Relaxed structures: Fm-3m BaO(100) on F-43m InP(100)

5 cells of BaO(100) on 4 of InP(100), with [031] along [01-1]; the film is strained by −4.6% and −4.6% in the plane and +3.6% along its normal. The learned potential PET-MAD placed the film on the substrate, for up to three pairs of terminations. DFT then relaxed up to 6 Å on each side of the interface, with the rest of the substrate held and the rest of the film rigid, and the same atoms of each slab alone.

The interface (35 Ba, 32 In, 35 O and 32 P atoms), relaxed in r2SCAN+rVV10:
134
Lattice="0 8.3241 0 -8.3241 0 0 0 0 56" pbc="T T F"
In -0.001 0.005 7.231
In -4.163 4.167 7.231
P -4.161 1.784 7.437
P 0.001 2.387 7.439
P -8.323 5.946 7.437
P -4.161 6.549 7.439
In -6.242 2.08 8.992
In -2.084 2.08 8.993
In -6.247 6.242 8.993
In -2.08 6.242 8.992
P -6.236 4.16 10.48
P -2.088 4.161 10.48
P -6.25 8.323 10.48
P -2.074 8.322 10.48
In -4.162 0 11.943
In 0 0 11.943
In -4.162 4.162 11.943
In 0 4.162 11.943
P -4.162 2.081 13.415
P 0 2.081 13.415
P -4.162 6.243 13.415
P 0 6.243 13.415
In -6.243 2.081 14.886
In -2.081 2.081 14.886
In -6.243 6.243 14.886
In -2.081 6.243 14.886
P -6.243 0 16.358
P -2.081 0 16.358
P -6.243 4.162 16.358
P -2.081 4.162 16.358
In -4.162 0 17.829
In 0 0 17.829
In -4.162 4.162 17.829
In 0 4.162 17.829
P -4.162 2.081 19.301
P 0 2.081 19.301
P -4.162 6.243 19.301
P 0 6.243 19.301
In -6.243 2.081 20.772
In -2.081 2.081 20.772
In -6.243 6.243 20.772
In -2.081 6.243 20.772
P -6.243 0 22.244
P -2.081 0 22.244
P -6.243 4.162 22.244
P -2.081 4.162 22.244
In -4.162 0 23.715
In 0 0 23.715
In -4.162 4.162 23.715
In 0 4.162 23.715
P -4.114 2.069 25.214
P -0.054 2.084 25.213
P -0.055 6.238 25.155
P -4.106 6.253 25.157
In -6.244 6.262 26.498
In -6.249 2.034 26.61
In -2.077 6.251 26.718
In -2.084 2.078 26.816
P -5.841 4.178 27.985
P -6.64 8.27 28.094
P -2.17 4.223 28.353
P -1.966 8.276 28.355
In -8.078 4.677 28.853
In -4.36 7.775 28.87
O -7.835 5.247 30.905
O -4.478 7.09 30.895
Ba -5.214 4.405 31.089
Ba -1.988 6.189 31.217
Ba -7.034 7.911 31.387
Ba -0.387 2.702 31.593
Ba -3.57 1.302 31.658
O -6.136 2.075 31.82
O -1.191 0.226 31.981
O -2.835 3.807 31.968
O -6.878 7.748 34.115
O -0.305 2.852 34.206
O -3.629 1.111 34.284
Ba -6.127 2.002 34.412
Ba -7.81 5.322 34.393
Ba -4.423 6.937 34.408
Ba -1.091 0.303 34.504
Ba -2.83 3.684 34.5
O -5.37 4.543 34.65
O -1.945 6.157 34.653
O -1.136 0.322 37.338
Ba -3.633 1.155 37.338
O -6.131 1.987 37.338
Ba -0.304 2.82 37.338
O -2.801 3.652 37.338
Ba -5.298 4.484 37.338
O -7.795 5.317 37.338
Ba -1.969 6.149 37.338
O -4.466 6.982 37.338
Ba -6.963 7.814 37.338
Ba -1.136 0.322 40.196
O -3.633 1.155 40.196
Ba -6.131 1.987 40.196
O -0.304 2.82 40.196
Ba -2.801 3.652 40.196
O -5.298 4.484 40.196
Ba -7.795 5.317 40.196
O -1.969 6.149 40.196
Ba -4.466 6.982 40.196
O -6.963 7.814 40.196
O -1.136 0.322 43.054
Ba -3.633 1.155 43.054
O -6.131 1.987 43.054
Ba -0.304 2.82 43.054
O -2.801 3.652 43.054
Ba -5.298 4.484 43.054
O -7.795 5.317 43.054
Ba -1.969 6.149 43.054
O -4.466 6.982 43.054
Ba -6.963 7.814 43.054
Ba -1.137 0.323 45.925
Ba -6.131 1.988 45.925
Ba -2.802 3.653 45.925
Ba -7.796 5.318 45.925
Ba -4.467 6.982 45.925
O -3.636 1.158 46.003
O -0.307 2.823 46.003
O -5.301 4.487 46.003
O -1.972 6.152 46.003
O -6.966 7.817 46.003
O -1.137 0.317 48.576
O -6.131 1.982 48.576
O -2.801 3.647 48.576
O -7.796 5.311 48.576
O -4.466 6.976 48.576
Ba -3.632 1.152 48.782
Ba -0.302 2.817 48.782
Ba -5.297 4.482 48.782
Ba -1.967 6.147 48.782
Ba -6.962 7.811 48.782

The strained slab of Fm-3m BaO(100) alone (35 Ba and 35 O atoms), relaxed in r2SCAN+rVV10:
70
Lattice="0 8.3241 0 -8.3241 0 0 0 0 30.24" pbc="T T F"
Ba -3.636 1.153 6.543
Ba -0.307 2.817 6.543
Ba -5.301 4.482 6.543
Ba -1.971 6.147 6.543
Ba -6.966 7.812 6.543
O -1.139 0.319 6.739
O -6.133 1.984 6.739
O -2.804 3.649 6.739
O -7.798 5.314 6.739
O -4.468 6.979 6.739
O -3.637 1.153 9.258
O -0.307 2.818 9.258
O -5.301 4.483 9.258
O -1.972 6.147 9.258
O -6.966 7.812 9.258
Ba -1.139 0.321 9.389
Ba -6.134 1.985 9.389
Ba -2.804 3.65 9.389
Ba -7.799 5.315 9.389
Ba -4.469 6.98 9.389
O -1.138 0.322 12.262
Ba -3.635 1.154 12.262
O -6.132 1.987 12.262
Ba -0.305 2.819 12.262
O -2.803 3.651 12.262
Ba -5.3 4.484 12.262
O -7.797 5.316 12.262
Ba -1.97 6.149 12.262
O -4.468 6.981 12.262
Ba -6.965 7.814 12.262
Ba -1.138 0.322 15.12
O -3.635 1.154 15.12
Ba -6.132 1.987 15.12
O -0.305 2.819 15.12
Ba -2.803 3.651 15.12
O -5.3 4.484 15.12
Ba -7.797 5.316 15.12
O -1.97 6.149 15.12
Ba -4.468 6.981 15.12
O -6.965 7.814 15.12
O -1.138 0.322 17.978
Ba -3.635 1.154 17.978
O -6.132 1.987 17.978
Ba -0.305 2.819 17.978
O -2.803 3.651 17.978
Ba -5.3 4.484 17.978
O -7.797 5.316 17.978
Ba -1.97 6.149 17.978
O -4.468 6.981 17.978
Ba -6.965 7.814 17.978
Ba -1.139 0.323 20.849
Ba -6.133 1.988 20.849
Ba -2.803 3.652 20.849
Ba -7.798 5.317 20.849
Ba -4.468 6.982 20.849
O -3.638 1.157 20.927
O -0.308 2.822 20.927
O -5.303 4.487 20.927
O -1.973 6.152 20.927
O -6.968 7.817 20.927
O -1.138 0.317 23.5
O -6.133 1.981 23.5
O -2.803 3.646 23.5
O -7.798 5.311 23.5
O -4.468 6.976 23.5
Ba -3.634 1.152 23.706
Ba -0.304 2.817 23.706
Ba -5.299 4.481 23.706
Ba -1.969 6.146 23.706
Ba -6.963 7.811 23.706

The interface (35 Ba, 32 In, 35 O and 32 P atoms), relaxed in r2SCAN+rVV10:
134
Lattice="0 8.3241 0 -8.3241 0 0 0 0 57.6" pbc="T T F"
P -4.158 2.026 6.701
P -8.32 6.188 6.701
In -5.768 2.087 8.524
In -2.56 2.091 8.534
In -1.606 6.25 8.524
In -6.722 6.253 8.534
P -6.248 0.008 9.935
P -2.081 0.005 9.932
P -6.243 4.167 9.932
P -2.086 4.17 9.935
In -0.003 0.025 11.43
In -0.002 4.137 11.426
In -4.165 4.187 11.43
In -4.164 8.3 11.426
P -4.162 2.081 12.895
P 0 2.081 12.895
P -4.162 6.243 12.895
P 0 6.243 12.895
In -6.243 2.081 14.366
In -2.081 2.081 14.366
In -6.243 6.243 14.366
In -2.081 6.243 14.366
P -6.243 0 15.838
P -2.081 0 15.838
P -6.243 4.162 15.838
P -2.081 4.162 15.838
In -4.162 0 17.309
In 0 0 17.309
In -4.162 4.162 17.309
In 0 4.162 17.309
P -4.162 2.081 18.781
P 0 2.081 18.781
P -4.162 6.243 18.781
P 0 6.243 18.781
In -6.243 2.081 20.252
In -2.081 2.081 20.252
In -6.243 6.243 20.252
In -2.081 6.243 20.252
P -6.243 0 21.724
P -2.081 0 21.724
P -6.243 4.162 21.724
P -2.081 4.162 21.724
In -4.162 0 23.195
In 0 0 23.195
In -4.162 4.162 23.195
In 0 4.162 23.195
P -4.162 2.081 24.667
P 0 2.081 24.667
P -4.162 6.243 24.667
P 0 6.243 24.667
In -6.231 2.051 26.128
In -6.256 6.271 26.134
In -2.097 2.056 26.156
In -2.064 6.266 26.155
P -6.245 0.001 27.65
P -6.237 4.159 27.553
P -2.069 4.162 27.625
P -2.084 8.32 27.703
In -8.281 3.797 29.007
In -4.183 4.481 29.009
In -8.303 0.545 29.079
In -4.189 7.823 29.101
P -4.453 6.08 30.826
P -8.079 2.237 30.877
Ba -2.066 3.992 33.293
Ba -5.44 2.299 33.422
Ba -6.996 5.673 33.395
Ba -0.422 0.651 33.723
Ba -3.696 7.326 33.751
O -2.95 1.564 33.883
O -7.897 3.23 33.919
O -4.556 4.743 33.92
O -1.164 6.415 33.867
O -6.227 8.147 33.941
O -0.424 0.655 36.469
Ba -2.915 1.543 36.527
Ba -7.888 3.188 36.509
Ba -4.562 4.785 36.514
Ba -1.201 6.43 36.519
O -3.699 7.317 36.5
Ba -6.226 8.147 36.562
O -5.422 2.306 36.727
O -7.027 5.663 36.748
O -2.062 3.988 36.794
Ba -0.396 0.657 39.454
O -2.893 1.489 39.454
Ba -5.391 2.321 39.454
O -7.888 3.154 39.454
Ba -2.061 3.986 39.454
O -4.558 4.819 39.454
Ba -7.056 5.651 39.454
O -1.229 6.484 39.454
Ba -3.726 7.316 39.454
O -6.223 8.148 39.454
O -0.396 0.657 42.312
Ba -2.893 1.489 42.312
O -5.391 2.321 42.312
Ba -7.888 3.154 42.312
O -2.061 3.986 42.312
Ba -4.558 4.819 42.312
O -7.056 5.651 42.312
Ba -1.229 6.484 42.312
O -3.726 7.316 42.312
Ba -6.223 8.148 42.312
Ba -0.396 0.657 45.17
O -2.893 1.489 45.17
Ba -5.391 2.321 45.17
O -7.888 3.154 45.17
Ba -2.061 3.986 45.17
O -4.558 4.819 45.17
Ba -7.056 5.651 45.17
O -1.229 6.484 45.17
Ba -3.726 7.316 45.17
O -6.223 8.148 45.17
Ba -2.894 1.49 48.041
Ba -7.889 3.155 48.041
Ba -4.559 4.819 48.041
Ba -1.229 6.484 48.041
Ba -6.224 8.149 48.041
O -0.399 0.66 48.119
O -5.394 2.324 48.119
O -2.064 3.989 48.119
O -7.058 5.654 48.119
O -3.729 7.319 48.119
O -2.894 1.484 50.692
O -7.888 3.148 50.692
O -4.559 4.813 50.692
O -1.229 6.478 50.692
O -6.224 8.143 50.692
Ba -0.395 0.654 50.898
Ba -5.389 2.319 50.898
Ba -2.06 3.984 50.898
Ba -7.054 5.649 50.898
Ba -3.724 7.313 50.898
